Relaxed point defects in In2GeS (I-42d)

Each is one defect in a periodic cell, named by the atoms that it adds and removes. Nearby atoms may have rearranged, and its site needn't be the most stable one. Unless it was free, the lattice is the bulk crystal's, which may come from another functional.

One S vacancy (Ge12In24S11, charge -2), relaxed in r2SCAN:
47
Lattice="3.005 -9.015 -6.1577 3.005 9.015 -6.1577 9.015 -3.005 6.1577" pbc="T T T"
Ge 6.065 -3.058 -9.336
Ge 5.935 3.036 -9.237
In 7.077 -1.133 -7.811
In 4.911 1.058 -7.775
In 4.523 -4.347 -7.692
Ge 8.773 -2.712 -6.306
Ge 3.227 2.703 -6.289
Ge 3.024 -8.996 -6.122
S 6.061 -5.918 -6.134
S 6.02 5.959 -6.136
Ge 3.27 -2.697 -6.049
Ge 8.766 2.701 -6.016
In 13.537 -4.582 -4.677
In 10.473 -1.439 -4.709
In 4.458 4.352 -4.665
In 4.467 -7.388 -4.64
In 7.621 -4.342 -4.594
In 4.925 -1.039 -4.591
In 7.136 1.018 -4.581
S 6.009 -8.952 -3.164
S 11.977 -3.031 -3.218
Ge 2.993 -0.078 -3.067
Ge 9.044 -0.009 -3.069
S 12.008 3.005 -3.056
Ge 8.972 6.016 -3.051
Ge 9.012 -5.942 -3.044
S 6.013 -3.018 -2.96
S 5.985 2.975 -3.015
In 10.558 -10.57 -1.559
In 7.452 -7.421 -1.529
In 4.524 -4.658 -1.508
In 10.587 -4.536 -1.505
In 1.504 -1.481 -1.485
In 7.598 -1.512 -1.488
In 10.638 1.327 -1.528
In 4.428 1.456 -1.515
In 7.354 4.653 -1.527
S 8.97 2.987 -0.071
S 9.119 -8.914 -0.043
Ge 6.016 -0.004 -0.036
S 8.94 -3.126 0.11
In 10.711 -7.328 1.512
In 4.553 -1.491 1.524
In 10.596 -1.541 1.546
In 7.413 1.526 1.537
In 7.272 -4.669 1.587
S 9.025 0.043 3.069

One S vacancy (Ge12In24S11, charge +1, atomic moments summing to 0.6 μB), relaxed in r2SCAN:
47
Lattice="3.005 -9.015 -6.1577 3.005 9.015 -6.1577 9.015 -3.005 6.1577" pbc="T T T"
Ge 6.049 -3.019 -9.321
S 8.955 0.031 -9.256
Ge 5.85 2.982 -9.186
In 4.557 -4.466 -7.767
In 7.152 -1.239 -7.7
In 4.952 0.934 -7.633
Ge 3.375 2.819 -6.341
Ge 14.986 -2.985 -6.167
Ge 8.786 -2.784 -6.227
Ge 9.006 2.984 -6.18
S 5.995 -5.984 -6.133
In 13.522 -4.573 -4.679
In 10.439 -1.509 -4.652
In 4.506 4.496 -4.694
In 4.424 -7.494 -4.627
In 7.568 -4.448 -4.633
In 4.246 -1.709 -4.429
In 7.807 1.698 -4.289
Ge 9.006 -6.002 -3.116
S 12.015 -3.037 -3.128
Ge 3.054 0.113 -3.063
S 5.96 -3.065 -2.997
S 6.017 3.087 -3.009
Ge 9.064 -0.1 -2.948
In 10.554 -10.532 -1.605
In 7.495 -7.481 -1.585
In 10.513 -4.55 -1.575
In 1.518 -1.388 -1.555
In 4.424 -4.607 -1.512
In 7.449 -1.489 -1.464
In 10.653 1.385 -1.507
In 4.544 1.515 -1.47
In 7.419 4.722 -1.5
Ge 11.999 -6.085 -0.063
S 8.996 3.007 -0.091
S 8.987 -9.033 -0.049
S 3.019 -2.954 -0.03
S 9.032 -3.013 0.008
Ge 5.993 0.017 0.059
In 10.654 -1.477 1.405
In 10.479 -7.537 1.516
In 7.443 -4.495 1.541
In 7.505 1.539 1.513
In 4.5 -1.472 1.57
S 9.08 0.007 2.986
S 9.018 -5.976 3.072
Ge 5.998 -2.973 3.077

One S vacancy (Ge12In24S11, charge -1, atomic moments summing to 0.6 μB), relaxed in r2SCAN:
47
Lattice="3.005 -9.015 -6.1577 3.005 9.015 -6.1577 9.015 -3.005 6.1577" pbc="T T T"
Ge 6.029 -3.023 -9.344
In 7.152 -1.193 -7.78
In 4.522 -4.347 -7.69
In 4.843 1.145 -7.743
Ge 8.811 -2.754 -6.272
Ge 3.168 2.751 -6.257
S 6.068 -5.912 -6.147
S 6.022 5.952 -6.141
Ge 3.239 -2.741 -6.041
Ge 8.803 2.723 -6.02
In 4.496 -7.401 -4.665
In 13.546 -4.552 -4.717
In 10.487 -1.447 -4.707
In 4.453 4.383 -4.662
In 7.612 -4.359 -4.578
In 4.883 -1.07 -4.628
In 7.173 1.066 -4.602
S 6.009 -8.949 -3.151
S 11.995 -3.022 -3.205
Ge 2.977 -5.995 -3.092
Ge 9.014 -0.06 -3.064
Ge 3.002 -0.035 -3.054
Ge 8.973 6.023 -3.051
Ge 9.021 -5.951 -3.045
S 5.993 -3.024 -2.976
S 5.979 2.983 -3.037
S 12.001 2.983 -3.049
In 10.563 -10.562 -1.569
In 7.464 -7.422 -1.53
In 4.534 -4.661 -1.495
In 10.58 -4.541 -1.503
In 1.526 -1.519 -1.515
In 7.561 -1.535 -1.477
In 10.572 1.34 -1.534
In 4.458 1.473 -1.504
In 7.37 4.641 -1.536
S 8.965 2.997 -0.071
S 9.115 -8.931 -0.031
Ge 0.055 0.028 -0.009
Ge 6.017 -0.002 -0.021
S 8.944 -3.12 0.11
In 10.673 -7.372 1.524
In 4.544 -1.489 1.531
In 10.571 -1.539 1.546
In 7.424 1.526 1.541
In 7.285 -4.654 1.601
S 9.04 0.05 3.069

One S vacancy (Ge12In24S11, charge -3, atomic moments summing to 0.5 μB), relaxed in r2SCAN:
47
Lattice="3.005 -9.015 -6.1577 3.005 9.015 -6.1577 9.015 -3.005 6.1577" pbc="T T T"
Ge 6.04 -3.053 -9.293
Ge 5.946 3.054 -9.217
In 4.472 -4.372 -7.689
In 6.98 -1.171 -7.667
In 4.974 1.114 -7.679
Ge 8.773 -2.729 -6.271
Ge 3.224 2.741 -6.283
Ge 3.042 -9.006 -6.134
S 6.043 -5.95 -6.149
S 6.029 5.97 -6.119
Ge 3.199 -2.768 -6.025
Ge 8.84 2.759 -5.997
In 13.549 -4.561 -4.653
In 5.036 -1.164 -4.731
In 7.038 1.145 -4.711
In 4.456 -7.402 -4.616
In 7.613 -4.385 -4.598
In 10.422 -1.443 -4.65
In 4.444 4.386 -4.643
S 11.99 -3.001 -3.185
Ge 3.086 -0.146 -3.157
S 5.974 -8.975 -3.124
Ge 9.022 -5.971 -3.051
Ge 8.962 0.099 -3.134
Ge 8.982 6.004 -3.058
S 5.973 3.032 -2.979
S 12.013 3.014 -3.047
S 6.04 -3.048 -2.95
In 10.545 -10.584 -1.551
In 10.617 1.315 -1.552
In 7.444 -7.428 -1.537
In 4.56 -4.655 -1.491
In 10.602 -4.554 -1.525
In 1.548 -1.458 -1.523
In 7.603 -1.469 -1.526
In 4.429 1.434 -1.547
In 7.364 4.671 -1.502
S 9.065 -8.968 -0.044
Ge 6.006 -0.009 -0.034
S 8.981 2.999 -0.049
S 8.989 -3.07 0.067
In 10.644 -7.389 1.502
In 7.344 -4.61 1.549
In 10.641 -1.555 1.546
In 7.426 1.516 1.522
In 4.546 -1.478 1.553
S 9.021 0.001 3.045

One Ge vacancy (Ge11In24S12, charge +4), relaxed in r2SCAN:
47
Lattice="3.005 -9.015 -6.1577 3.005 9.015 -6.1577 9.015 -3.005 6.1577" pbc="T T T"
Ge 6.205 -3.026 -9.212
Ge 5.858 2.993 -9.17
In 4.546 -4.378 -7.65
In 7.52 -1.441 -7.634
In 4.455 1.418 -7.645
S 6.024 -5.98 -6.163
Ge 8.979 -2.975 -6.152
Ge 3.03 -2.912 -6.166
S 6 0.013 -6.109
Ge 9.025 2.971 -6.133
S 6.011 5.942 -6.15
In 4.465 4.384 -4.652
In 7.525 -4.419 -4.574
In 10.469 -1.513 -4.639
In 4.423 -1.433 -4.567
In 7.563 1.496 -4.584
In 4.792 -7.15 -4.271
In 13.258 -4.92 -4.288
S 6.05 -9.033 -3.098
Ge 8.977 -5.983 -3.099
S 5.94 -2.972 -3.063
S 11.992 -3.049 -3.114
Ge 9.032 -0.02 -3.101
Ge 2.972 0.202 -3.061
S 6.017 2.994 -3.071
Ge 8.993 5.843 -3.141
In 10.141 -10.199 -1.99
In 1.869 -1.786 -1.877
In 7.523 -1.468 -1.58
In 10.541 1.401 -1.571
In 7.547 -7.458 -1.513
In 4.554 -4.602 -1.539
In 10.444 -4.556 -1.52
In 4.576 1.474 -1.474
In 7.429 4.566 -1.511
S 9.029 3.013 -0.078
S 9.061 -9.039 -0.002
S 9 -2.994 0.007
Ge 11.992 -0.052 -0.018
Ge 6.055 -0.03 -0.011
In 10.639 -7.519 1.431
In 7.556 -4.548 1.479
In 4.583 -1.536 1.483
In 10.442 -1.457 1.509
In 7.417 1.588 1.468
S 9.059 -6.067 3.064
S 9.01 0.131 3.076

One Ge vacancy (Ge11In24S12, charge -4), relaxed in r2SCAN:
47
Lattice="3.005 -9.015 -6.1577 3.005 9.015 -6.1577 9.015 -3.005 6.1577" pbc="T T T"
Ge 5.921 -2.752 -9.436
S 9.084 -0.049 -9.128
In 4.515 -4.313 -7.867
In 4.536 1.603 -7.762
In 7.515 -1.608 -7.725
S 5.988 -5.905 -6.309
Ge 9.009 -3.054 -6.153
Ge 3.074 3.043 -6.161
S 11.982 -0.087 -6.088
S 5.984 -0.019 -6.127
In 4.299 -7.928 -5.123
In 13.808 -4.023 -5.068
In 7.524 -4.58 -4.649
In 4.327 -1.483 -4.584
In 10.404 -1.521 -4.577
In 7.551 1.509 -4.636
In 4.469 4.636 -4.61
Ge 3.142 -6.224 -3.282
S 11.982 2.919 -3.168
Ge 9.011 -6.047 -3.07
S 5.972 -3.014 -3.098
Ge 8.939 -0.018 -3.053
S 5.989 3.026 -3.085
S 11.917 -2.938 -2.978
Ge 2.799 -0.113 -2.939
In 4.431 -4.648 -1.61
In 4.416 1.442 -1.596
In 10.528 1.426 -1.575
In 7.585 4.582 -1.574
In 7.555 -7.552 -1.485
In 10.469 -4.52 -1.52
In 7.419 -1.436 -1.494
In 11.036 -10.769 -1.091
In 1.156 -1.308 -1.072
S 9.069 3.006 -0.064
Ge 11.97 -6.051 -0.019
Ge 6.018 -6.005 -0.034
S 8.974 -2.969 0.022
Ge 5.931 0.05 0.04
S 3.157 -3.01 0.083
In 7.524 1.559 1.465
In 10.55 -7.619 1.567
In 7.401 -4.525 1.599
In 10.634 -1.469 1.563
In 4.684 -1.536 1.717
S 9.061 0.102 2.937
Ge 6.273 -2.912 3.296

One Ge vacancy (Ge11In24S12, charge +2), relaxed in r2SCAN:
47
Lattice="3.005 -9.015 -6.1577 3.005 9.015 -6.1577 9.015 -3.005 6.1577" pbc="T T T"
Ge 6.144 -3.059 -9.279
Ge 5.832 3.007 -9.142
In 4.498 -4.325 -7.7
In 7.506 -1.537 -7.68
In 4.446 1.353 -7.655
S 6.01 -5.939 -6.171
Ge 9.044 -2.993 -6.178
Ge 3.006 -2.898 -6.152
Ge 3.013 2.952 -6.17
S 5.963 -0.076 -6.073
Ge 8.986 3.014 -6.136
S 5.95 6.037 -6.149
In 13.955 -4.669 -4.996
In 7.542 -4.408 -4.596
In 10.602 -1.623 -4.62
In 7.609 1.391 -4.638
In 4.555 4.384 -4.633
In 4.283 -1.466 -4.407
In 4.771 -7.105 -4.282
S 12.24 -3.139 -3.286
Ge 8.963 5.86 -3.159
S 6.045 -8.995 -3.108
Ge 9.011 -5.968 -3.125
Ge 9.068 -0.145 -3.141
S 6.046 2.883 -3.09
S 5.941 -2.997 -3.035
S 12.006 2.998 -3.037
Ge 2.705 -0.015 -2.815
In 10.145 -10.238 -1.934
In 10.572 -4.526 -1.641
In 10.532 1.346 -1.628
In 7.545 -7.403 -1.517
In 4.458 -4.535 -1.5
In 7.544 -1.493 -1.537
In 4.47 1.407 -1.537
In 7.456 4.471 -1.533
In 1.046 -1.354 -1.16
S 9.095 2.973 -0.116
S 9.064 -9 0.013
S 9.06 -3.017 -0.009
Ge 6.066 0.024 -0.035
In 4.584 -1.508 1.446
In 10.597 -7.418 1.534
In 7.568 -4.543 1.487
In 7.485 1.613 1.456
In 10.558 -1.501 1.581
S 8.993 0.113 3.089

One Ge vacancy (Ge11In24S12, charge -2), loosely relaxed in r2SCAN:
47
Lattice="3.005 -9.015 -6.1577 3.005 9.015 -6.1577 9.015 -3.005 6.1577" pbc="T T T"
Ge 6.104 -2.946 -9.264
S 9.08 0.009 -9.128
In 4.475 -4.306 -7.776
In 4.562 1.544 -7.813
In 7.558 -1.503 -7.656
S 5.992 -5.865 -6.28
Ge 9.006 -3.05 -6.154
Ge 3.044 2.97 -6.211
S 5.929 -0.036 -6.085
S 12.009 -0.011 -6.123
Ge 8.994 3.036 -6.139
S 6.038 6.045 -6.074
In 4.4 -7.795 -5.096
In 13.923 -4.687 -5.067
In 7.48 -4.488 -4.612
In 10.531 -1.579 -4.649
In 7.576 1.446 -4.635
In 4.501 4.477 -4.635
In 4.227 -1.497 -4.487
Ge 3.126 -6.163 -3.294
S 12.195 -3.084 -3.287
Ge 8.978 -5.98 -3.088
S 5.921 -2.978 -3.061
Ge 9.013 -0.113 -3.115
S 6.008 2.954 -3.085
S 11.985 2.989 -3.068
Ge 2.68 -0.025 -2.857
In 4.41 -4.624 -1.573
In 10.547 -4.491 -1.63
In 10.53 1.388 -1.632
In 7.538 4.607 -1.62
In 7.53 -7.468 -1.481
In 7.463 -1.443 -1.511
In 4.404 1.459 -1.54
In 11.019 -10.547 -1.242
In 1.126 -1.143 -0.896
S 9.014 2.956 -0.121
Ge 11.922 -5.997 -0.004
S 8.997 -2.991 -0.012
Ge 5.937 0.02 0.01
In 10.558 -1.468 1.536
In 7.432 1.575 1.472
In 10.503 -7.547 1.6
In 7.413 -4.494 1.621
In 4.636 -1.519 1.693
S 9.042 0.161 2.948
Ge 6.234 -2.87 3.285

One Ge vacancy (Ge11In24S12, charge -3, atomic moments summing to 0.6 μB), loosely relaxed in r2SCAN:
47
Lattice="3.005 -9.015 -6.1577 3.005 9.015 -6.1577 9.015 -3.005 6.1577" pbc="T T T"
Ge 5.954 -2.76 -9.417
S 9.068 -0.036 -9.164
In 4.482 -4.286 -7.868
In 4.532 1.579 -7.767
In 7.521 -1.573 -7.714
S 5.99 -5.867 -6.33
Ge 9.004 -3.046 -6.158
Ge 3.062 3.022 -6.161
S 11.973 -0.052 -6.08
S 5.964 -0.023 -6.113
In 4.33 -7.832 -5.181
In 13.835 -4.194 -5.158
In 7.512 -4.553 -4.643
In 4.304 -1.492 -4.566
In 10.422 -1.536 -4.583
In 7.543 1.501 -4.633
In 4.467 4.611 -4.619
Ge 3.138 -6.226 -3.281
Ge 8.998 -6.031 -3.073
S 5.958 -3.011 -3.089
S 11.979 -2.976 -3.054
Ge 8.949 -0.03 -3.069
S 12.012 2.941 -3.108
S 5.993 3.028 -3.094
Ge 2.79 -0.087 -2.924
In 4.457 -4.665 -1.606
In 10.534 1.407 -1.587
In 4.425 1.462 -1.586
In 7.575 4.585 -1.57
In 7.53 -7.538 -1.504
In 10.482 -4.506 -1.548
In 7.439 -1.447 -1.504
In 10.911 -10.744 -1.041
In 1.253 -1.305 -1.011
S 9.047 2.976 -0.076
Ge 6.023 -6.011 -0.009
Ge 11.95 -6.033 -0.017
S 8.985 -2.974 0.021
Ge 5.95 0.051 0.018
S 3.16 -3.022 0.098
In 7.505 1.544 1.495
In 10.551 -7.599 1.581
In 7.431 -4.533 1.611
In 10.606 -1.466 1.572
In 4.693 -1.513 1.702
S 9.033 0.074 3.007
Ge 6.264 -2.916 3.283

One Ge vacancy (Ge11In24S12, charge +1, atomic moments summing to 0.5 μB), relaxed in r2SCAN:
47
Lattice="3.005 -9.015 -6.1577 3.005 9.015 -6.1577 9.015 -3.005 6.1577" pbc="T T T"
Ge 5.983 2.908 -9.269
Ge 6.157 -3.022 -9.237
In 4.525 -4.323 -7.673
In 7.539 -1.501 -7.651
In 4.485 1.46 -7.703
S 5.993 -5.933 -6.177
Ge 3.023 2.981 -6.155
Ge 9.004 -3.005 -6.124
S 5.952 -0.038 -6.065
Ge 8.987 3.019 -6.134
S 5.988 6.044 -6.14
In 13.987 -4.674 -4.993
In 4.417 -7.653 -4.777
In 7.49 -4.472 -4.594
In 10.577 -1.613 -4.602
In 7.6 1.413 -4.623
In 4.554 4.431 -4.62
In 4.288 -1.466 -4.433
S 12.224 -3.112 -3.257
S 6.043 -9.019 -3.078
Ge 9.013 -5.959 -3.107
Ge 9.071 -0.107 -3.114
S 6.049 2.927 -3.072
Ge 9.013 5.865 -3.134
S 5.959 -2.978 -3.039
S 12.042 3.013 -3.026
Ge 2.749 -0.006 -2.811
In 10.157 -10.215 -1.9
In 7.487 -7.409 -1.568
In 4.475 -4.581 -1.567
In 10.591 -4.515 -1.635
In 10.549 1.389 -1.609
In 7.537 -1.469 -1.525
In 4.456 1.475 -1.505
In 7.458 4.526 -1.508
In 1.114 -1.275 -1.071
S 9.082 2.995 -0.097
S 9.029 -8.989 0.013
Ge 11.997 -5.929 0.019
S 9.064 -3.002 0.001
Ge 6.041 0.034 -0.021
In 7.589 -4.564 1.494
In 4.586 -1.493 1.51
In 7.475 1.614 1.468
In 10.605 -7.47 1.58
In 10.581 -1.496 1.592
S 9.008 0.122 3.099

One Ge vacancy (Ge11In24S12, charge -1, atomic moments summing to 0.6 μB), loosely relaxed in r2SCAN:
47
Lattice="3.005 -9.015 -6.1577 3.005 9.015 -6.1577 9.015 -3.005 6.1577" pbc="T T T"
Ge 6.152 -2.992 -9.234
In 4.483 -4.316 -7.763
In 4.513 1.498 -7.77
In 7.575 -1.473 -7.682
S 5.965 -5.907 -6.248
Ge 9.009 -3.027 -6.168
S 11.999 -0.011 -6.166
Ge 3.048 2.957 -6.168
Ge 8.999 3.014 -6.151
S 5.935 -0.042 -6.085
S 6.063 6.052 -6.042
In 4.118 -7.53 -5.127
In 14.012 -4.701 -5.026
In 7.48 -4.474 -4.627
In 10.549 -1.586 -4.645
In 7.582 1.434 -4.634
In 4.547 4.45 -4.618
In 4.245 -1.502 -4.47
S 12.213 -3.102 -3.292
Ge 3.016 -6.075 -3.178
S 5.973 -8.959 -3.111
Ge 8.983 -5.963 -3.113
S 5.935 -2.982 -3.052
Ge 9.033 -0.117 -3.117
S 6.043 2.938 -3.058
S 11.95 2.977 -3.076
Ge 2.708 -0.036 -2.822
In 7.49 -7.465 -1.571
In 10.56 -4.508 -1.633
In 10.524 1.359 -1.593
In 7.56 4.593 -1.577
In 4.44 -4.587 -1.544
In 7.506 -1.465 -1.513
In 4.438 1.44 -1.512
In 10.958 -10.519 -1.277
In 1.072 -1.387 -1.099
S 9.074 2.984 -0.085
Ge 11.942 -5.988 -0.001
S 9.03 -3.003 -0.002
Ge 6.007 0.02 0.009
In 7.466 1.597 1.48
In 10.482 -7.523 1.559
In 7.423 -4.485 1.575
In 10.562 -1.482 1.582
In 4.651 -1.454 1.7
S 9.038 0.152 2.992
Ge 6.236 -2.894 3.272

One In vacancy (Ge12In23S12, charge -3), loosely relaxed in r2SCAN:
47
Lattice="3.005 -9.015 -6.1577 3.005 9.015 -6.1577 9.015 -3.005 6.1577" pbc="T T T"
Ge 5.948 -2.941 -9.302
S 8.987 -0.067 -9.175
In 4.601 1.626 -7.853
In 4.506 -4.422 -7.727
In 7.524 -1.596 -7.721
S 5.972 -5.969 -6.271
Ge 3.079 2.986 -6.208
Ge 8.983 -3.047 -6.135
S 6.006 -0.023 -6.143
S 11.962 -0.045 -6.14
Ge 3.345 -8.424 -5.677
In 7.497 -4.614 -4.687
In 13.691 -4.276 -4.728
In 7.567 1.507 -4.654
In 4.406 -1.51 -4.632
In 10.42 -1.519 -4.603
In 4.451 4.569 -4.642
Ge 3.272 -6.511 -3.539
Ge 8.96 -6.066 -3.073
S 5.984 -3.034 -3.122
Ge 8.976 0.002 -3.056
S 6.006 3.037 -3.092
S 12.015 3.029 -3.051
S 11.943 -3.009 -3.05
Ge 2.951 -0.057 -3.015
In 4.331 -4.725 -1.76
In 4.441 1.516 -1.551
In 7.445 -7.571 -1.549
In 10.467 -4.597 -1.531
In 7.432 -1.457 -1.537
In 10.541 1.453 -1.545
In 7.535 4.58 -1.536
In 10.644 -10.661 -1.367
In 1.381 -1.288 -1.254
Ge 5.96 -5.979 -0.088
Ge 11.953 -6.068 0.027
S 3.07 -3.006 0.035
S 8.991 -2.994 0.001
Ge 5.951 0.036 0.003
S 9.065 3.037 0
In 7.43 -4.552 1.534
In 10.624 -1.506 1.539
In 7.482 1.514 1.525
In 4.556 -1.469 1.646
In 10.622 -7.663 1.669
S 9.026 0.005 3.027
Ge 6.1 -2.981 3.133

One In vacancy (Ge12In23S12, charge -2, atomic moments summing to 0.6 μB), loosely relaxed in r2SCAN:
47
Lattice="3.005 -9.015 -6.1577 3.005 9.015 -6.1577 9.015 -3.005 6.1577" pbc="T T T"
Ge 6.101 2.492 -9.667
Ge 5.953 -2.94 -9.309
S 8.985 -0.084 -9.193
In 4.537 1.526 -7.788
In 4.52 -4.436 -7.745
In 7.531 -1.606 -7.729
S 5.956 -5.981 -6.267
Ge 3.069 3.012 -6.199
Ge 8.983 -3.054 -6.142
S 5.988 -0.05 -6.134
S 11.936 -0.042 -6.137
Ge 3.307 -8.373 -5.632
In 7.496 -4.622 -4.706
In 13.669 -4.255 -4.678
In 4.385 -1.542 -4.617
In 10.387 -1.518 -4.598
In 7.533 1.496 -4.643
In 4.466 4.576 -4.645
Ge 8.95 -6.071 -3.09
S 5.983 -3.047 -3.125
Ge 8.969 0.016 -3.052
S 6.017 3.056 -3.097
S 11.904 -3.022 -3.034
Ge 2.981 0.005 -3.041
In 4.461 -4.821 -1.809
In 7.447 -7.592 -1.585
In 10.545 1.471 -1.556
In 10.437 -4.613 -1.532
In 7.438 -1.458 -1.532
In 4.465 1.544 -1.541
In 7.554 4.59 -1.533
In 10.643 -10.605 -1.365
In 1.521 -1.225 -1.22
Ge 5.998 -6.037 -0.053
Ge 11.962 -6.07 -0.003
S 3.083 -3.041 -0.014
S 8.989 -3 0
Ge 5.961 0.042 -0.002
S 9.09 3.06 0.005
In 10.597 -1.488 1.521
In 7.49 1.531 1.511
In 10.574 -7.631 1.593
In 7.452 -4.55 1.551
In 4.574 -1.478 1.633
S 9.021 0.021 3.027
Ge 6.128 -2.974 3.141
S 9.062 -5.959 3.159

One interstitial S atom (Ge12In24S13, charge -2), loosely relaxed in r2SCAN:
49
Lattice="3.005 -9.015 -6.1577 3.005 9.015 -6.1577 9.015 -3.005 6.1577" pbc="T T T"
Ge 5.966 -0.175 -12.164
Ge 5.901 -3.204 -9.25
S 8.98 0.012 -9.204
In 4.879 1.378 -8.025
In 7.427 -1.648 -7.771
In 4.41 -4.58 -7.6
Ge 3.41 2.884 -6.649
S 6.118 -6.019 -6.17
Ge 8.983 -2.962 -6.188
S 6.076 -0.047 -6.172
Ge 3.054 -2.943 -6.105
S 11.889 0.046 -6
In 4.549 -7.553 -4.757
In 4.364 4.44 -4.807
In 13.438 -4.737 -4.635
In 7.644 -4.533 -4.612
In 7.592 1.499 -4.606
In 10.376 -1.504 -4.545
In 4.463 -1.442 -4.544
Ge 3.178 -5.941 -3.311
S 5.988 3.039 -3.177
Ge 9.098 -6.075 -3.093
S 6.031 -3.013 -3.076
S 12.04 -3.046 -3.14
Ge 2.968 0.134 -3.109
Ge 8.969 -0.003 -2.987
S 11.718 -9.15 -2.388
In 7.417 4.702 -1.704
In 1.428 -1.371 -1.616
In 4.58 1.502 -1.606
In 7.498 -7.422 -1.534
In 10.55 -4.577 -1.539
In 4.492 -4.549 -1.542
In 7.451 -1.449 -1.477
In 10.433 1.388 -1.343
In 10.316 -10.721 -1.176
S 8.899 3.282 -0.284
S 2.994 -2.934 -0.062
Ge 6.011 -5.955 0.026
S 9.042 -3.012 -0.049
Ge 6.004 0.091 0.028
In 10.882 -1.495 1.116
S 9.954 0.837 1.183
In 10.517 -7.435 1.536
In 4.518 -1.413 1.48
In 7.458 -4.426 1.582
In 7.608 1.269 1.747
Ge 5.981 -2.863 3.043
S 8.962 -5.972 3.063

One interstitial S atom (Ge12In24S13, charge -1, atomic moments summing to 0.6 μB), loosely relaxed in r2SCAN:
49
Lattice="3.005 -9.015 -6.1577 3.005 9.015 -6.1577 9.015 -3.005 6.1577" pbc="T T T"
Ge 5.949 -0.077 -12.177
Ge 5.879 -3.185 -9.228
S 8.947 0.019 -9.18
In 4.685 1.239 -7.931
In 7.413 -1.642 -7.762
In 4.406 -4.588 -7.579
Ge 3.439 3.14 -6.701
Ge 8.953 -2.989 -6.189
S 6.062 -6.035 -6.115
Ge 3.04 -2.974 -6.077
S 6.039 -0.062 -6.149
S 11.896 0.06 -6.01
In 13.483 -4.692 -4.653
In 4.437 4.535 -4.736
In 4.46 -7.511 -4.63
In 7.646 -4.574 -4.602
In 10.372 -1.512 -4.596
In 7.597 1.522 -4.635
In 4.501 -1.528 -4.513
Ge 9.125 -6.161 -3.157
S 5.997 3.048 -3.171
Ge 3.008 -5.968 -3.122
S 6.036 -3.085 -3.055
S 11.971 -3.105 -3.137
Ge 3.058 0.101 -3.105
Ge 8.939 -0.034 -3.044
In 7.426 4.685 -1.672
In 7.506 -7.42 -1.554
In 1.425 -1.301 -1.598
In 4.576 1.531 -1.561
In 10.502 -4.679 -1.543
In 4.451 -4.543 -1.476
In 7.442 -1.466 -1.493
In 10.392 1.482 -1.52
In 10.33 -10.638 -1.237
S 8.892 3.226 -0.22
S 9.071 -3.022 -0.094
Ge 6.04 -5.936 0.017
S 3.009 -2.852 -0.037
Ge 6.026 0.084 0.029
S 10.131 0.69 1.03
In 10.994 -1.621 1.056
In 4.529 -1.371 1.531
In 10.499 -7.44 1.578
In 7.459 -4.366 1.555
In 7.725 1.266 1.638
S 8.958 -5.896 3.055
Ge 5.974 -2.865 3.066
S 8.8 -0.142 3.646

One interstitial Ge atom (Ge13In24S12, charge +2), relaxed in r2SCAN:
49
Lattice="3.005 -9.015 -6.1577 3.005 9.015 -6.1577 9.015 -3.005 6.1577" pbc="T T T"
Ge 6.046 -2.962 -9.25
In 4.596 1.527 -7.75
In 7.593 -1.509 -7.66
In 4.531 -4.45 -7.601
Ge 3.002 -2.973 -6.151
S 6.017 -0.004 -6.183
Ge 3.047 2.999 -6.167
Ge 9.015 2.998 -6.156
S 6.036 -5.997 -6.15
Ge 9.024 -3.043 -6.145
In 10.468 -1.48 -4.654
In 4.48 -7.478 -4.596
In 7.55 -4.5 -4.592
In 13.587 -4.315 -4.62
In 4.489 -1.509 -4.626
In 7.552 1.512 -4.627
In 4.615 4.542 -4.642
S 6.012 -8.997 -3.087
Ge 3.028 -5.95 -3.09
S 6.015 -2.991 -3.087
S 12.001 -2.961 -3.063
Ge 3.057 -0.025 -3.068
Ge 8.985 -0.029 -3.113
S 6.008 3.013 -3.094
Ge 8.988 -5.995 -3.049
In 10.547 1.449 -1.692
In 10.539 -4.565 -1.571
In 1.522 -1.474 -1.561
In 7.504 4.613 -1.607
In 10.507 -10.586 -1.521
In 7.512 -7.474 -1.518
In 4.555 -4.543 -1.541
In 7.513 -1.466 -1.547
In 4.496 1.493 -1.549
S 9.011 -3.031 -0.052
Ge 5.984 -0.013 -0.059
S 9.028 -9.022 -0.001
S 3.049 -2.984 -0.016
Ge 0.089 0.052 -0.035
S 9.035 3.047 0.003
In 10.563 -7.514 1.512
In 7.462 -4.5 1.506
In 10.565 -1.664 1.507
In 4.556 -1.467 1.542
In 7.319 1.518 1.513
Ge 10.579 1.525 1.505
S 9.033 -5.981 3.042
Ge 6.037 -2.979 3.038
S 9.026 -0.004 3.052

One interstitial Ge atom (Ge13In24S12, charge +4), loosely relaxed in r2SCAN:
49
Lattice="3.005 -9.015 -6.1577 3.005 9.015 -6.1577 9.015 -3.005 6.1577" pbc="T T T"
Ge 6.081 -2.973 -9.41
In 4.62 1.782 -8.111
In 7.561 -1.528 -7.837
In 4.699 -4.326 -7.713
S 6.012 0.202 -6.409
S 6.139 -5.938 -6.226
Ge 9.01 -2.923 -6.215
Ge 3.124 -2.783 -6.178
Ge 3.047 2.754 -6.141
Ge 9.082 2.766 -6.02
Ge 3.771 -0.155 -5.723
In 13.646 -4.495 -4.78
In 4.585 -7.425 -4.722
In 10.52 -1.452 -4.719
In 4.523 4.407 -4.672
In 7.693 -4.479 -4.632
In 7.523 1.374 -4.5
In 4.113 -2.397 -3.731
Ge 3.207 -5.665 -3.338
S 12.096 -2.938 -3.258
Ge 3.17 0.086 -3.191
S 6.043 -8.917 -3.127
Ge 9.12 -6.029 -3.079
S 6.09 3.04 -3.097
Ge 9.011 -0.171 -3.049
S 11.993 2.955 -3.046
S 6.213 -3.254 -2.759
In 10.468 -4.298 -1.675
In 10.597 -10.528 -1.594
In 7.571 -7.473 -1.561
In 1.54 -1.553 -1.594
In 10.487 1.331 -1.546
In 4.694 1.527 -1.54
In 7.548 4.612 -1.535
In 7.558 -1.499 -1.396
In 4.575 -4.752 -1.285
Ge 0.145 0.074 -0.094
S 9.087 3.009 -0.078
S 9.098 -8.994 -0.044
S 3.061 -3.046 -0.009
S 9.025 -3.069 0.131
Ge 6.049 0.014 0.072
In 10.438 -7.331 1.398
In 7.577 1.56 1.498
In 7.372 -4.55 1.604
In 4.534 -1.484 1.555
In 10.368 -1.451 1.664
Ge 6.028 -2.94 3.092
S 9.065 0.146 3.16
